Relaxed structures from a DFT study of these cases:
- Cl in place of one Si atom in the top plane of the Si-terminated C54-TiSi2(111) surface; axes a < b < c
- Cl in place of one Si atom 0.6 Å below the Si-terminated C54-TiSi2(111) surface; axes a < b < c
- Cl in place of one Si atom 3.1 Å below the Si-terminated C54-TiSi2(111) surface; axes a < b < c
- Cl in place of one Si atom 4.4 Å below the Si-terminated C54-TiSi2(111) surface; axes a < b < c

They can include metastable forms, forms that only their symmetry keeps from distorting, and reference structures, such as a clean host or a free molecule. Many lattices were held, and may come from another functional. Learned potentials proposed many of the starting structures, and made any amorphous part.

A slab (1 Cl, 35 Si and 18 Ti atoms), relaxed in rev-vdW-DF2 with the first 15 atoms held:
54
Lattice="7.6399 0 0 -3.5942 8.9087 0 0 0 24.4" pbc="T T F"
Si 1.923 2.756 5.5
Si -1.822 5.725 5.5
Si 2.073 8.695 5.5
Si 4.988 2.775 6.434
Si 1.243 5.744 6.434
Si -2.502 8.714 6.434
Ti 3.425 0.784 6.756
Ti -0.319 3.754 6.756
Ti 3.576 6.724 6.756
Ti 6.49 0.804 7.689
Ti 2.746 3.773 7.689
Ti -0.999 6.743 7.689
Si 1.183 1.783 8.011
Si 5.079 4.752 8.011
Si 1.334 7.722 8.011
Si 4.259 1.824 8.931
Si 0.513 4.8 8.928
Si 4.408 7.767 8.928
Si -1.104 2.859 9.213
Si 2.793 5.831 9.211
Si -0.956 8.795 9.213
Si 1.947 2.853 10.141
Si 2.099 8.797 10.14
Si -1.806 5.836 10.154
Ti 0.39 0.866 10.499
Ti 4.285 3.832 10.509
Ti 0.536 6.804 10.502
Ti 3.437 0.901 11.41
Ti -0.31 3.884 11.419
Ti 3.584 6.849 11.429
Si 5.789 1.835 11.72
Si 2.036 4.811 11.717
Si -1.707 7.805 11.724
Si 1.225 1.904 12.705
Si 5.143 4.876 12.72
Si 1.39 7.861 12.689
Si 3.501 2.935 12.972
Si -0.229 5.913 12.994
Si 3.676 8.872 13.001
Si 2.855 5.914 13.747
Si -1.031 2.967 13.755
Si -0.87 8.892 13.812
Ti 5.048 0.995 14.27
Ti 1.278 3.945 14.337
Ti -2.477 6.897 14.403
Ti 0.515 0.89 15.185
Ti 4.35 3.939 15.159
Ti 0.46 6.991 15.18
Si 2.817 1.983 15.312
Si -0.946 4.903 15.438
Si 2.801 8.002 15.46
Si 6.471 2.568 16.095
Si 2.674 5.686 16.094
Cl -1.553 7.924 16.566

A slab (1 Cl, 35 Si and 18 Ti atoms), relaxed in rev-vdW-DF2 with the first 15 atoms held:
54
Lattice="7.6399 0 0 -3.5942 8.9087 0 0 0 24.4" pbc="T T F"
Si 1.923 2.756 5.5
Si -1.822 5.725 5.5
Si 2.073 8.695 5.5
Si 4.988 2.775 6.434
Si 1.243 5.744 6.434
Si -2.502 8.714 6.434
Ti 3.425 0.784 6.756
Ti -0.319 3.754 6.756
Ti 3.576 6.724 6.756
Ti 6.49 0.804 7.689
Ti 2.746 3.773 7.689
Ti -0.999 6.743 7.689
Si 1.183 1.783 8.011
Si 5.079 4.752 8.011
Si 1.334 7.722 8.011
Si 4.257 1.818 8.929
Si 0.511 4.803 8.926
Si 4.411 7.766 8.93
Si -1.111 2.862 9.205
Si 2.79 5.829 9.212
Si -0.954 8.794 9.228
Si 1.949 2.845 10.14
Si -1.815 5.854 10.149
Si 2.102 8.794 10.139
Ti 0.391 0.866 10.503
Ti 4.275 3.827 10.494
Ti 0.535 6.808 10.505
Ti 3.438 0.887 11.445
Ti -0.31 3.886 11.401
Ti 3.591 6.857 11.422
Si 5.786 1.839 11.707
Si 2.043 4.807 11.7
Si -1.704 7.816 11.799
Si 1.234 1.901 12.704
Si 5.125 4.874 12.669
Si 1.389 7.868 12.703
Si 3.513 2.947 12.946
Si -0.257 5.897 12.988
Si 3.677 8.885 12.997
Si -1.036 2.978 13.7
Si 2.798 5.929 13.71
Si -0.886 8.854 14.031
Ti 5.075 1.011 14.307
Ti 1.276 3.947 14.34
Ti -2.519 6.858 14.299
Ti 4.36 3.978 15.095
Ti 0.643 6.942 15.102
Ti 0.485 1.031 15.204
Si 2.839 2.005 15.402
Si -0.987 5.121 15.511
Si 2.935 8.047 15.479
Si 6.488 2.765 16.043
Si 2.761 5.696 16.055
Cl 1.909 0.975 17.249

A slab (1 Cl, 35 Si and 18 Ti atoms), relaxed in rev-vdW-DF2 with the first 15 atoms held:
54
Lattice="7.6399 0 0 -3.5942 8.9087 0 0 0 24.4" pbc="T T F"
Si 1.923 2.756 5.5
Si -1.822 5.725 5.5
Si 2.073 8.695 5.5
Si 4.988 2.775 6.434
Si 1.243 5.744 6.434
Si -2.502 8.714 6.434
Ti 3.425 0.784 6.756
Ti -0.319 3.754 6.756
Ti 3.576 6.724 6.756
Ti 6.49 0.804 7.689
Ti 2.746 3.773 7.689
Ti -0.999 6.743 7.689
Si 1.183 1.783 8.011
Si 5.079 4.752 8.011
Si 1.334 7.722 8.011
Si 4.262 1.826 8.925
Si 0.513 4.801 8.932
Si 4.411 7.767 8.927
Si -1.099 2.857 9.213
Si 2.79 5.83 9.212
Si -0.952 8.799 9.212
Si 1.939 2.854 10.142
Si -1.792 5.83 10.141
Si 2.096 8.798 10.135
Ti 0.382 0.856 10.517
Ti 4.278 3.835 10.498
Ti 0.545 6.811 10.518
Ti 3.438 0.907 11.413
Ti -0.308 3.882 11.424
Ti 3.595 6.841 11.416
Si 5.774 1.846 11.693
Si 2.037 4.821 11.741
Si -1.705 7.784 11.735
Si 1.216 1.909 12.691
Si 5.124 4.894 12.687
Si 1.402 7.874 12.717
Si 3.485 2.947 12.974
Si -0.213 5.915 13.032
Si 3.672 8.851 13.019
Si -1.069 2.928 13.723
Si 2.821 5.945 13.762
Si -0.865 8.894 13.764
Ti 5.009 1.024 14.316
Ti 1.259 3.913 14.325
Ti -2.465 6.903 14.287
Ti 4.406 3.982 15.114
Ti 0.405 0.998 15.161
Ti 0.777 7.053 15.193
Si 2.761 2.062 15.467
Si -0.927 5.235 15.487
Si 2.737 5.599 16.043
Si -0.936 2.979 16.097
Si -1.146 8.581 16.1
Cl 2.385 8.806 16.245

A slab (1 Cl, 35 Si and 18 Ti atoms), relaxed in rev-vdW-DF2 with the first 15 atoms held:
54
Lattice="7.6399 0 0 -3.5942 8.9087 0 0 0 24.4" pbc="T T F"
Si 1.923 2.756 5.5
Si -1.822 5.725 5.5
Si 2.073 8.695 5.5
Si 4.988 2.775 6.434
Si 1.243 5.744 6.434
Si -2.502 8.714 6.434
Ti 3.425 0.784 6.756
Ti -0.319 3.754 6.756
Ti 3.576 6.724 6.756
Ti 6.49 0.804 7.689
Ti 2.746 3.773 7.689
Ti -0.999 6.743 7.689
Si 1.183 1.783 8.011
Si 5.079 4.752 8.011
Si 1.334 7.722 8.011
Si 4.267 1.836 8.921
Si 0.526 4.794 8.923
Si 4.416 7.781 8.939
Si -1.095 2.861 9.2
Si 2.804 5.844 9.217
Si -0.944 8.799 9.216
Si 1.948 2.85 10.127
Si -1.783 5.808 10.129
Si 2.069 8.818 10.119
Ti 4.277 3.856 10.505
Ti 0.547 6.785 10.496
Ti 0.386 0.842 10.578
Ti 3.448 0.901 11.427
Ti -0.305 3.857 11.421
Ti 3.588 6.881 11.45
Si 5.72 1.924 11.655
Si 2.037 4.812 11.721
Si -1.618 7.715 11.699
Si 1.392 2.079 12.69
Si 5.114 4.893 12.704
Si 1.153 7.748 12.731
Cl 3.625 8.899 12.878
Si 3.588 2.943 13.001
Si -0.266 5.803 13.056
Si -1.064 2.966 13.747
Si 2.635 0.025 13.762
Si 2.819 5.934 13.782
Ti 4.997 0.943 14.324
Ti 1.287 3.965 14.412
Ti -2.477 6.863 14.374
Ti 0.452 0.961 14.987
Ti 4.391 3.951 15.16
Ti 0.609 6.955 15.158
Si 2.776 2.054 15.474
Si -0.957 5.055 15.57
Si 2.929 7.996 15.645
Si -1.046 2.691 16.096
Si 2.782 5.659 16.137
Si -1.037 8.636 16.118

A slab (1 Cl, 35 Si and 18 Ti atoms), relaxed in rev-vdW-DF2 with the first 15 atoms held:
54
Lattice="7.6399 0 0 -3.5942 8.9087 0 0 0 24.4" pbc="T T F"
Si 1.923 2.756 5.5
Si -1.822 5.725 5.5
Si 2.073 8.695 5.5
Si 4.988 2.775 6.434
Si 1.243 5.744 6.434
Si -2.502 8.714 6.434
Ti 3.425 0.784 6.756
Ti -0.319 3.754 6.756
Ti 3.576 6.724 6.756
Ti 6.49 0.804 7.689
Ti 2.746 3.773 7.689
Ti -0.999 6.743 7.689
Si 1.183 1.783 8.011
Si 5.079 4.752 8.011
Si 1.334 7.722 8.011
Si 4.316 1.841 8.932
Si 0.52 4.804 8.896
Si 4.447 7.798 8.921
Si 2.827 5.908 9.102
Si -1.066 2.87 9.234
Si -0.91 8.797 9.228
Si 2 2.707 10.021
Si -1.785 5.833 10.16
Si 2.096 8.799 10.168
Ti 4.25 3.865 10.548
Ti 0.396 0.852 10.55
Ti 0.59 6.759 10.556
Ti 3.449 0.941 11.436
Ti -0.246 3.925 11.446
Ti 3.579 6.838 11.444
Cl 2.099 4.843 11.648
Si 5.815 1.86 11.754
Si -1.69 7.787 11.752
Si 1.266 1.914 12.763
Si 5.147 4.896 12.764
Si 1.418 7.864 12.765
Si 3.68 8.9 13.033
Si 3.578 2.871 13.111
Si -0.279 5.951 13.059
Si 2.723 0.041 13.773
Si -1.033 2.995 13.782
Si 2.915 6.053 13.993
Ti 5.065 0.988 14.406
Ti 1.3 3.941 14.439
Ti -2.386 6.959 14.419
Ti 0.523 1.051 15.187
Ti 4.374 4.056 15.19
Ti 0.678 6.968 15.191
Si 2.837 2.146 15.614
Si -0.914 5.092 15.583
Si 3.008 8.025 15.571
Si -1.112 2.756 16.139
Si -0.89 8.719 16.134
Si 2.76 5.688 16.338
